Relaxed structures: In0.375Al0.625As/In0.9375Al0.0625As on GaP0.375Sb0.625(001)

Each layer is strained to the substrate's lattice, and an alloy is one quasirandom cell.

Bulk In0.375Al0.625As, strained in its (001) plane (In0.375Al0.625As), relaxed in r2SCAN+rVV10:
{"group": "Pm", "cell": {"a": 8.282, "b": 8.282, "c": 11.556, "beta": 90.0}, "sites": [["Al", "1a", 0.5037, 0, 0.0576], ["Al", "1b", 0.5038, 0.5, 0.0581], ["Al", "1b", 0.5041, 0.5, 0.567], ["Al", "1b", 0.9964, 0.5, 0.0587], ["Al", "2c", 0.2541, 0.2537, 0.8173], ["Al", "2c", 0.7459, 0.2537, 0.3079], ["Al", "2c", 0.7466, 0.2538, 0.8166], ["As", "1a", 0.2495, 0, 0.4376], ["As", "1a", 0.2631, 0, 0.9323], ["As", "1a", 0.7367, 0, 0.9279], ["As", "1a", 0.7495, 0, 0.4221], ["As", "1b", 0.2502, 0.5, 0.9416], ["As", "1b", 0.2623, 0.5, 0.4475], ["As", "1b", 0.736, 0.5, 0.4319], ["As", "1b", 0.7501, 0.5, 0.9374], ["As", "2c", 0.5017, 0.2631, 0.6954], ["As", "2c", 0.5122, 0.2501, 0.1755], ["As", "2c", 0.9882, 0.2632, 0.1852], ["As", "2c", 0.9991, 0.25, 0.7052], ["In", "1a", 0.505, 0, 0.5671], ["In", "1a", 0.9942, 0, 0.567], ["In", "1a", 0.9965, 0, 0.0581], ["In", "1b", 0.9945, 0.5, 0.567], ["In", "2c", 0.2542, 0.2545, 0.3075]]}

Bulk In0.9375Al0.0625As, strained in its (001) plane (In0.9375Al0.0625As), relaxed in r2SCAN+rVV10:
{"group": "P-4m2", "cell": {"a": 8.282, "c": 12.561}, "sites": [["Al", "1c", 0.5, 0.5, 0.5], ["As", "4j", 0, 0.2499, 0.3749], ["As", "4j", 0, 0.2513, 0.8729], ["As", "4k", 0.2502, 0.5, 0.1253], ["As", "4k", 0.2621, 0.5, 0.6174], ["In", "1a", 0, 0, 0], ["In", "1b", 0.5, 0.5, 0], ["In", "1d", 0, 0, 0.5], ["In", "2g", 0, 0.5, 0.5002], ["In", "2g", 0, 0.5, 0.9999], ["In", "8l", 0.2518, 0.253, 0.7477]]}

A superlattice of the two layers (16 Al, 48 As and 32 In atoms), relaxed in r2SCAN:
96
Lattice="8.2816 0 0 0 8.2816 0 0 0 36.1755" pbc="T T T"
Al 0.004 4.176 0.646
Al 4.136 4.176 0.641
In 0.004 8.248 0.691
Al 4.136 8.246 0.657
As 2.074 4.247 2.009
As 6.207 4.245 2
As 2.191 8.18 2.138
As 6.091 8.182 2.128
In 2.111 2.11 3.535
In 6.171 2.11 3.53
Al 2.104 6.174 3.546
Al 6.177 6.174 3.538
As 8.28 6.204 4.856
As 8.28 2.066 5.032
As 4.143 6.091 4.975
As 4.142 2.173 5.153
In -0.001 4.179 6.532
Al 4.142 4.173 6.531
In -0.001 8.233 6.529
In 4.142 8.235 6.529
As 2.181 4.155 8.009
As 6.101 4.155 8.01
As 2.071 8.274 8.125
As 6.211 8.275 8.126
Al 2.104 2.107 9.416
Al 6.178 2.107 9.417
Al 2.104 6.181 9.41
Al 6.178 6.181 9.41
As 0 2.188 10.733
As 0 6.091 10.684
As 4.141 6.209 10.809
As 4.141 2.075 10.855
Al -0.001 4.171 12.194
Al 4.142 4.171 12.207
In -0.001 8.254 12.161
Al 4.142 8.253 12.204
As 2.068 4.24 13.56
As 6.214 4.24 13.564
As 2.161 8.187 13.639
As 6.121 8.187 13.643
In 2.088 2.093 15.074
In 6.195 2.093 15.08
Al 2.085 6.194 15.066
Al 6.197 6.194 15.072
As 0.004 6.209 16.42
As 4.138 6.185 16.454
As 0.003 2.07 16.616
As 4.138 2.089 16.656
In 0.007 4.19 18.113
In 0.006 8.229 18.111
In 4.135 8.227 18.116
In 4.136 4.193 18.162
As 2.057 4.155 19.728
As 6.226 4.165 19.706
As 2.069 8.264 19.711
As 6.213 8.255 19.689
In 2.068 2.064 21.302
In 6.215 2.065 21.254
In 2.067 6.214 21.312
In 6.216 6.215 21.299
As 4.165 2.069 22.874
As 8.258 2.068 22.879
As 4.148 6.211 22.87
As 8.276 6.213 22.878
In 8.253 4.15 24.459
In 4.169 4.15 24.457
In 4.169 8.271 24.457
In 8.254 8.272 24.461
As 2.07 0.002 25.993
As 2.07 4.138 25.996
As 6.211 4.241 26.098
As 6.212 8.181 26.095
In 2.067 2.068 27.566
In 6.215 2.068 27.563
In 2.067 6.214 27.57
Al 6.213 6.214 27.569
As 4.243 6.222 29.037
As 0 2.069 29.141
As 4.141 2.059 29.127
As 8.178 6.214 29.051
In 4.159 4.161 30.645
In 8.26 4.162 30.681
In 4.161 8.261 30.685
In 8.262 8.262 30.689
As 2.088 4.147 32.219
As 6.21 0.014 32.297
As 6.191 4.129 32.262
As 2.072 8.278 32.253
In 2.092 2.087 33.834
In 2.092 6.198 33.814
In 6.189 6.198 33.828
In 6.188 2.087 33.882
As 0.013 2.162 35.428
As 0.004 6.119 35.358
As 4.136 6.216 35.439
As 4.126 2.066 35.51
